Relaxed structures from a DFT study of a free-standing 0.45 nm thick (112) film of NbAs (I41md); 4 atomic layers, unlike faces with the top one Nb-terminated

They can include metastable forms, forms that only their symmetry keeps from distorting, and reference structures, such as a clean host or a free molecule. Many lattices were held, and may come from another functional.

A film (4 As and 4 Nb atoms), relaxed in PBEsol:
8
Lattice="4.9062 0 0 0 6.3826 0 0 0 17.6" pbc="T T F"
As 1.3 3.173 7.185
As 4.832 6.365 7.185
Nb 3.854 2.172 8.203
Nb 2.279 5.363 8.203
Nb 0.017 0.061 9.702
Nb 1.209 3.253 9.702
As 2.438 0.918 10.109
As 3.694 4.11 10.109

A film (4 As and 4 Nb atoms), relaxed in r2SCAN:
8
Lattice="4.9062 0 0 0 6.3826 0 0 0 17.6" pbc="T T F"
As 1.337 3.166 7.17
As 4.796 6.358 7.17
Nb 3.868 2.168 8.19
Nb 2.265 5.359 8.19
Nb 0.007 0.072 9.704
Nb 1.22 3.263 9.704
As 2.426 0.918 10.136
As 3.707 4.109 10.136
